Relaxed point defects in NdHoZr2O7 (Imma)

Each is one defect in a periodic cell, named by the atoms that it adds and removes. Nearby atoms may have rearranged, and its site needn't be the most stable one. Unless it was free, the lattice is the bulk crystal's, which may come from another functional.

One interstitial Ho atom (Ho9Nd8O56Zr16, charge +3), loosely relaxed in r2SCAN:
89
Lattice="-7.4774 7.4824 0 7.4774 7.4824 0 0 0 -10.5888" pbc="T T T"
Zr 3.712 11.16 -10.554
Ho -0.376 4.084 -10.229
Ho 7.092 7.12 -10.215
O -3.741 9.341 -10.002
O 1.927 3.887 -9.6
O -5.547 7.266 -9.617
O 3.73 9.327 -9.588
O -0.106 1.847 -9.4
O 0.006 9.294 -9.384
O 2.133 7.133 -9.336
O 2.118 11.545 -9.314
O -2.23 11.417 -9.155
O -2.284 4.086 -9.091
O 5.164 7.075 -9.117
O -0.195 5.87 -8.979
O -2.57 7.192 -8.956
O -0.142 12.92 -8.839
Zr -5.666 5.676 -8.06
Zr 1.775 5.568 -8.034
Nd -1.939 9.32 -8.045
Nd 1.808 9.236 -7.881
Zr 5.464 5.497 -7.787
Zr -1.926 5.67 -7.769
Nd 5.47 9.331 -7.798
Nd 1.64 1.927 -7.574
O 3.545 5.032 -7.18
O 0.753 4.083 -7.105
O -6.478 7.208 -7.014
O -3.891 5.822 -6.931
O 1.542 7.073 -6.691
O 1.56 11.619 -6.656
O -3.779 9.337 -6.57
O -1.543 7.19 -6.469
O -1.55 11.491 -6.476
O -1.898 4.056 -6.411
O 5.61 7.124 -6.443
O 3.643 9.39 -6.391
O 0.09 9.336 -6.162
O -0.142 1.856 -6.001
Ho -3.957 3.989 -5.484
Zr -0.155 3.807 -5.272
Zr -0.095 14.85 -5.3
Ho -3.408 7.528 -5.196
Zr 0.126 7.478 -5.241
Ho -3.421 11.184 -5.222
Zr 0.086 11.184 -5.245
Ho 3.902 7.7 -4.926
O 1.792 3.482 -4.405
O 0.085 5.607 -4.299
O -5.701 7.708 -4.34
O 0.071 13.07 -4.284
O 3.886 5.619 -4.083
O -3.627 5.638 -4.045
O 1.755 7.796 -4.017
O 1.765 10.944 -4.027
O -1.462 7.757 -3.868
O -1.461 10.899 -3.878
O -1.436 3.432 -3.753
O 5.952 7.756 -3.849
O -3.524 9.348 -3.793
O 3.883 9.222 -3.223
Zr -5.448 9.348 -3.165
Nd 1.981 5.504 -2.704
Zr 1.946 9.378 -2.668
Nd -1.755 5.548 -2.63
Nd -5.507 5.682 -2.641
Nd -1.739 13.066 -2.612
Zr -1.674 1.86 -2.467
Zr -1.819 9.321 -2.524
O 0.322 1.79 -1.923
O 2.595 3.284 -1.661
O -4.842 7.918 -1.66
O 0.08 9.348 -1.749
O 2.157 7.76 -1.321
O 2.147 10.934 -1.291
O 0.135 5.525 -1.214
O -1.888 7.684 -1.16
O -1.941 10.979 -1.229
O 0.109 13.109 -1.153
O -2.002 3.381 -1.08
O 5.491 7.761 -1.106
O -3.652 5.517 -0.971
O 3.8 5.654 -0.979
Ho 1.663 1.846 -0.189
Zr -3.573 7.331 -0.075
Ho 0.234 7.516 -0.147
Zr 3.729 7.511 -0.018
Ho 0.151 11.148 -0.049
Zr -3.577 11.337 -0.045

O in place of one Nd atom (Ho8Nd7O57Zr16, charge -1), loosely relaxed in r2SCAN:
88
Lattice="-7.4774 7.4824 0 7.4774 7.4824 0 0 0 -10.5888" pbc="T T T"
Zr 3.889 7.497 -10.574
Ho 0.258 11.175 -10.582
Ho 0.109 14.813 -10.351
Ho 0.176 3.963 -10.307
O -3.63 9.352 -9.925
O -0.105 1.911 -9.677
O 3.92 9.369 -9.749
O -2.079 4.188 -9.352
O 2.145 4.328 -9.392
O -5.285 6.899 -9.381
O -2.176 7.185 -9.37
O 5.509 7.162 -9.276
O -0.062 9.336 -9.288
O 2.178 11.366 -9.27
O -2.428 11.605 -9.201
O 2.593 7.177 -8.984
O 0.008 12.919 -8.854
O 0.082 5.762 -8.699
Nd -2.039 9.443 -8.074
Nd -1.656 1.854 -7.975
Zr -1.821 5.664 -7.935
Zr 1.998 5.65 -7.862
Nd 1.869 9.265 -7.854
Zr 1.86 12.999 -7.925
Zr -1.841 13.071 -7.89
O 2.394 2.546 -7.316
O -3.716 5.525 -7.016
O 3.808 5.567 -6.803
O -1.787 7.341 -6.672
O -1.487 11.455 -6.657
O 1.863 3.721 -6.615
O -1.444 4.08 -6.645
O 5.957 7.171 -6.589
O 3.829 9.311 -6.573
O 1.682 11.378 -6.599
O -5.993 6.866 -6.474
O -4.002 9.46 -6.47
O 1.564 7.086 -6.411
O -0.079 1.846 -6.185
O 0.046 9.318 -6.142
Ho -3.715 3.763 -5.464
Ho -3.888 7.274 -5.466
Ho 4.001 7.392 -5.394
Zr -0.172 7.461 -5.279
Zr 0.067 11.227 -5.286
Zr 0.072 0.116 -5.131
Zr -0.103 3.521 -5.065
Ho 3.775 3.828 -5.07
O -0.157 5.536 -4.414
O 0.048 13.093 -4.287
O -3.789 5.552 -4.163
O -1.949 3.479 -4.106
O -1.87 7.782 -4.061
O 1.745 3.697 -4.036
O 3.716 5.68 -3.977
O 5.738 7.558 -4.035
O -5.578 7.707 -4.028
O -1.562 10.934 -4.013
O 1.632 10.894 -3.943
O 0.991 7.824 -3.64
O 3.627 9.014 -3.573
O -0.035 1.902 -3.498
O -3.748 9.656 -3.4
Zr 5.48 9.261 -2.8
Zr 1.878 1.94 -2.743
Nd -1.947 5.586 -2.706
Zr -1.845 9.377 -2.663
Nd 1.866 13.058 -2.69
Nd 1.806 5.704 -2.616
Zr 1.832 9.321 -2.577
Nd -1.842 13.083 -2.57
O -0.046 9.414 -1.549
O -2.154 3.326 -1.427
O -2.165 7.766 -1.378
O 1.85 3.437 -1.284
O 5.565 7.813 -1.308
O -5.561 7.917 -1.285
O 2.136 10.934 -1.28
O -2.194 10.956 -1.346
O -0.09 5.681 -1.183
O 0.053 13.033 -1.166
O 2.185 7.858 -1.147
O -3.751 5.615 -1.041
O 3.728 5.657 -1.005
Zr 3.66 3.753 -0.066
Zr -3.846 7.49 -0.062
Ho -0.319 7.597 -0.114
Zr -3.641 3.729 -0.028
